Relaxed point defects in TeSeBe2 (Pna21)

Each is one defect in a periodic cell, named by the atoms that it adds and removes. Nearby atoms may have rearranged, and its site needn't be the most stable one. Unless it was free, the lattice is the bulk crystal's, which may come from another functional.

As in place of one Se atom (AsBe32Se15Te16, charge -1), loosely relaxed in r2SCAN+rVV10:
64
Lattice="-6.5799 -7.6022 6.2789 6.5799 -7.6022 6.2789 -6.5799 7.6022 6.2789" pbc="T T T"
Be 0.639 -2.733 2.432
Se -0.523 -0.957 3.154
Be -3.758 -2.968 5.404
Be -0.471 -0.847 5.392
Be -4 -6.54 5.591
Be 2.646 -6.548 5.586
Be -0.651 -4.846 5.572
Be -3.939 1.056 5.571
As -6.07 -6.644 6.279
Se 0.508 -6.639 6.284
Se -2.763 -4.761 6.287
Se 3.794 -4.752 6.277
Te -6.013 -2.854 6.27
Te 0.57 -2.858 6.28
Te -2.729 -0.939 6.273
Se -6.068 0.965 6.285
Se -2.787 2.845 6.282
Te -6.017 4.731 6.282
Be -6.123 -6.761 8.467
Be 0.471 -6.764 8.536
Be -2.829 -4.652 8.535
Be 3.766 -4.638 8.527
Be -6.109 0.841 8.54
Be -2.816 2.96 8.534
Be 0.64 -10.354 8.708
Be 3.938 -8.663 8.703
Be -2.649 -8.648 8.705
Be -5.945 -2.754 8.703
Be 0.639 -2.736 8.714
Be -2.639 -1.059 8.709
Se -3.806 -10.443 9.418
Se 2.772 -10.448 9.424
Se -0.516 -8.562 9.425
Te -3.867 -6.664 9.421
Te 2.73 -6.658 9.415
Te -7.147 -4.744 9.429
Te -0.56 -4.746 9.411
Se -3.812 -2.84 9.419
Se -7.093 -0.96 9.426
Se -0.519 -0.957 9.414
Te -3.851 0.94 9.422
Te -7.14 2.861 9.411
Be -3.759 -10.561 11.675
Be -0.459 -8.448 11.683
Be -3.754 -2.953 11.676
Be -10.343 -2.944 11.681
Be -7.049 -0.853 11.684
Be -0.435 -0.801 11.689
Be -3.931 -6.547 11.844
Be -7.237 -4.852 11.848
Be -0.621 -12.508 11.874
Be -0.642 -4.85 11.852
Te -2.724 -0.947 12.547
Te -2.723 -8.542 12.555
Se -6.067 -6.64 12.557
Se -2.774 -4.761 12.566
Te -6.007 -2.872 12.552
Te -9.298 -0.931 12.552
Be -6.116 -6.753 14.815
Be -2.826 -4.656 14.818
Be -2.646 -8.649 14.989
Se -3.808 -10.44 15.699
Te -3.856 -6.663 15.692
Te -7.15 -4.735 15.697

As in place of one Se atom (AsBe32Se15Te16, atomic moments summing to 0.7 μB), loosely relaxed in r2SCAN+rVV10:
64
Lattice="-6.5799 -7.6022 6.2789 6.5799 -7.6022 6.2789 -6.5799 7.6022 6.2789" pbc="T T T"
Be 0.644 -2.745 2.441
Se -0.519 -0.963 3.159
Be -3.751 -2.953 5.393
Be -0.473 -0.852 5.395
Be 2.637 -6.551 5.577
Be -3.953 -6.488 5.565
Be -0.633 -4.835 5.572
Be -3.941 1.066 5.57
As -6.009 -6.682 6.314
Se 0.511 -6.64 6.284
Se 3.8 -4.771 6.283
Se -2.745 -4.743 6.289
Te -6.008 -2.892 6.276
Te 0.587 -2.855 6.286
Te -2.73 -0.933 6.275
Se -6.066 0.96 6.285
Se -2.792 2.855 6.28
Te -6.027 4.777 6.284
Be -6.107 -6.775 8.508
Be 0.472 -6.762 8.537
Be -2.828 -4.651 8.538
Be 3.763 -4.653 8.533
Be -6.109 0.84 8.537
Be -2.827 2.947 8.533
Be 0.647 -10.359 8.71
Be -2.644 -8.653 8.713
Be 3.944 -8.663 8.708
Be -5.935 -2.764 8.712
Be 0.646 -2.749 8.717
Be -2.644 -1.058 8.705
Se -3.799 -10.446 9.418
Se 2.775 -10.442 9.421
Se -0.511 -8.566 9.427
Te -3.855 -6.663 9.432
Te 2.725 -6.667 9.42
Te -7.148 -4.75 9.428
Te -0.57 -4.744 9.419
Se -3.807 -2.838 9.421
Se -7.088 -0.963 9.422
Se -0.523 -0.957 9.407
Te -3.859 0.934 9.425
Te -7.147 2.856 9.412
Be -3.75 -10.556 11.667
Be -0.48 -8.446 11.672
Be -3.773 -2.958 11.67
Be -10.35 -2.93 11.673
Be -7.051 -0.837 11.674
Be -0.505 -0.763 11.652
Be -0.66 -12.494 11.829
Be -3.935 -6.542 11.849
Be -0.659 -4.837 11.848
Be -7.237 -4.856 11.854
Te -2.726 -8.544 12.563
Se -6.067 -6.649 12.556
Se -2.781 -4.758 12.567
Te -6.029 -2.865 12.554
Te -2.743 -0.961 12.553
Te -9.306 -0.923 12.559
Be -6.106 -6.765 14.805
Be -2.828 -4.653 14.814
Be -2.637 -8.66 14.993
Se -3.802 -10.444 15.699
Te -3.849 -6.665 15.687
Te -7.153 -4.747 15.695
